Relaxed surfaces of NaScSi2O6 (C2/c)

Miller indices refer to the conventional cell with roughly a = 9.8 Å, b = 9.0 Å, c = 5.4 Å, beta = 107.2°. A slab's termination, or an adsorbate's site, needn't be the most stable one. Unless it was free, the lattice is the bulk crystal's, which may come from another functional.

A (110) slab (4 Na, 24 O, 4 Sc and 8 Si atoms), relaxed in r2SCAN:
40
Lattice="5.3571 0 0 1.4757 6.526 0 0 0 27.4308" pbc="T T F"
O 0.601 0.866 7.366
O 6.106 3.683 7.756
Sc 1.296 5.655 7.999
Si 0.721 2.159 8.311
O 4.957 6.35 8.644
O 2.065 2.028 9.285
O 4.738 2.086 9.339
Na 4.183 4.323 9.375
Si 3.405 1.128 9.595
O 2.154 5.518 9.766
O 3.324 0.748 11.157
Si 1.941 5.035 11.279
O 5.886 4.181 11.379
Na 1.311 1.848 11.647
O 3.224 4.03 11.554
Si 4.62 3.977 12.439
O 1.909 6.199 12.41
Sc 4.017 0.654 13.021
O 4.798 2.515 13.049
O 4.594 5.229 13.47
O 2.239 1.297 13.96
O 2.035 4.011 14.382
Sc 2.816 5.872 14.41
O 4.924 0.327 15.021
Si 2.213 2.549 14.992
Na 5.522 4.678 15.784
O 3.609 2.496 15.877
O 0.946 2.345 16.052
Si 4.891 1.491 16.151
O 3.509 5.778 16.274
O 4.679 1.008 17.665
Si 3.428 5.398 17.836
Na 2.65 2.203 18.056
O 2.094 4.44 18.092
O 4.768 4.498 18.146
O 1.876 0.176 18.787
Si 6.112 4.367 19.12
Sc 5.537 0.871 19.432
O 0.727 2.843 19.675
O 6.232 5.66 20.065

A (11-1) slab (6 Na, 36 O, 6 Sc and 12 Si atoms), relaxed in r2SCAN:
60
Lattice="6.6908 0 0 -0.6029 7.5691 0 0 0 27.9434" pbc="T T F"
O -0.474 6.423 7.631
Na 1.587 5.148 7.711
O 1.596 2.71 8.062
Sc 0.696 0.738 8.346
O 1.913 7.547 8.444
Si 5.452 5.551 8.738
O 5.634 3.966 8.764
O 3.836 5.866 8.84
O 5.143 0.815 8.9
Si 3.294 7.381 9.222
Si 1.802 2.884 9.654
Sc 5.255 2.489 10.091
O 0.691 1.77 10.151
O 6.115 6.148 10.194
O 3.281 2.698 10.253
O 1.388 4.391 10.282
O 2.946 7.323 10.84
Si 0.151 5.035 11.144
Na 3.446 4.781 11.407
O 5.771 3.918 11.574
Na 0.937 0.494 11.963
O 5.341 1.29 11.994
Si 4.217 0.166 12.285
O 0.727 5.812 12.465
O 4.156 6.389 12.958
O 1.16 2.597 13.173
O 3.047 0.816 13.252
Sc 5.856 2.771 13.375
O 3.751 3.371 13.517
Si 2.579 2.294 13.823
Si 0.567 5.665 14.12
O 6.086 4.588 14.427
Sc 3.981 5.188 14.568
O 0.099 7.143 14.691
O 1.986 5.362 14.77
O 5.681 1.57 14.986
O 2.419 2.148 15.478
Si 6.223 0.224 15.658
O 4.495 6.669 15.949
Na 2.209 7.465 15.98
O 4.066 4.041 16.369
Na 6.391 3.178 16.536
Si 2.995 2.925 16.799
O 0.2 0.636 17.104
O 3.722 1.811 17.749
O 1.758 3.568 17.662
O -0.134 5.261 17.69
O 2.455 6.189 17.793
Sc 4.582 5.47 17.853
Si 1.344 5.075 18.289
Si 6.542 0.578 18.721
O 4.694 7.144 19.043
O 6.001 2.093 19.104
Si 4.385 2.408 19.206
O 4.202 3.993 19.179
O 1.233 0.413 19.499
Sc 2.451 7.221 19.597
O 1.55 5.249 19.881
Na 1.559 2.811 20.232
O 3.62 1.536 20.313

A (22-1) slab (8 Na, 48 O, 8 Sc and 16 Si atoms), relaxed in r2SCAN with the first 38 atoms held:
80
Lattice="6.6908 0 0 -1.7844 11.1694 0 0 0 28.1071" pbc="T T F"
O 4.117 3.789 11.506
O -0.806 5.773 11.763
O 2.479 1.054 11.943
Si 1.166 10.639 12.034
Na 1.535 5.057 12.079
O 1.729 7.442 12.268
O 4.323 8.321 12.32
Sc -0.262 7.708 12.401
Si 1.294 2.059 12.495
Si 4.794 4.868 12.561
O -0.02 9.776 12.737
Sc 4.565 10.388 12.656
O 2.574 10.655 12.788
Na 4.553 1.87 12.977
Si 3.138 7.457 13.023
O 3.609 5.874 13.114
O 0.203 1.154 13.293
O 1.971 3.138 13.551
O 5.354 3.988 13.772
O -0.448 7.182 14.335
O 2.935 8.031 14.556
O 4.703 10.016 14.814
O 1.297 5.296 14.993
Si 1.768 3.712 15.084
Na 0.353 9.3 15.13
O 2.332 0.515 15.319
O 4.926 1.394 15.37
Sc 0.341 0.781 15.452
Si 0.112 6.301 15.546
Si 3.613 9.11 15.612
Sc 5.168 3.461 15.706
O 0.583 2.849 15.787
O 3.177 3.728 15.839
Na 3.372 6.112 16.028
Si 3.741 0.53 16.074
O 2.428 10.116 16.165
O 5.713 5.396 16.344
O 0.79 7.38 16.602
O 1.88 5.442 7.634
O -0.101 9.837 8.346
Na 2.566 0.736 8.727
O 0.59 1.864 8.748
Sc 1.177 3.888 8.749
O 1.851 8.003 8.838
Si 2.26 6.406 8.887
O 3.006 3.222 9.165
Na 4.46 9.348 9.242
O 5.626 4.171 9.26
O 3.825 6.429 9.352
Si 0.677 9.011 9.422
Sc -0.958 6.139 9.754
Si 4.395 3.312 9.921
O 1.21 5.625 9.939
Si -0.123 1.472 10.118
O 4.959 1.785 10.103
O -0.369 8.033 10.266
O 1.392 10.063 10.507
O 0 0.003 10.758
O 0.554 2.673 11.192
O 4.352 8.496 16.916
O -1.784 11.167 17.35
O 3.514 1.106 17.6
O 5.276 3.136 17.841
O -0.052 9.384 18.004
Si 5.03 9.697 17.989
O 3.697 5.544 18.168
Si 0.511 7.857 18.186
Sc 5.864 5.03 18.353
Si 4.23 2.158 18.685
O 1.081 4.74 18.755
O -0.719 6.999 18.847
Na 0.447 1.822 18.865
O 1.901 7.947 18.942
Si 2.646 4.764 19.22
O 3.056 3.167 19.269
Sc 3.73 7.282 19.358
O 4.317 9.305 19.359
Na 2.34 10.433 19.38
O 5.007 1.333 19.761
O 3.026 5.727 20.473
